Relaxed structures from a DFT study of the gas-phase ligand exchange SiCl(CH3)3 + Zn(C2H5)2 → Si(CH2CH3)(CH3)3 + Zn(C2H5)Cl

They can include metastable forms and fragments. Learned potentials proposed many of the starting structures.

A free molecule (5 C, 14 H and 1 Si atoms, singlet), relaxed in ωB97X-D3(BJ):
20
pbc="F F F"
C -2.212 -0.218 -0.861
H -1.815 -0.223 -1.889
H -2.419 0.832 -0.599
H -3.179 -0.747 -0.882
C -1.224 -0.856 0.123
H -1.054 -1.915 -0.143
H -1.656 -0.869 1.14
Si 0.445 0.003 0.207
C 1.535 -0.893 1.442
H 1.69 -1.943 1.146
H 1.081 -0.89 2.447
H 2.525 -0.416 1.519
C 1.259 -0.028 -1.483
H 0.659 0.517 -2.229
H 1.39 -1.061 -1.843
H 2.255 0.444 -1.447
C 0.215 1.783 0.751
H 1.186 2.296 0.837
H -0.283 1.837 1.733
H -0.398 2.349 0.03
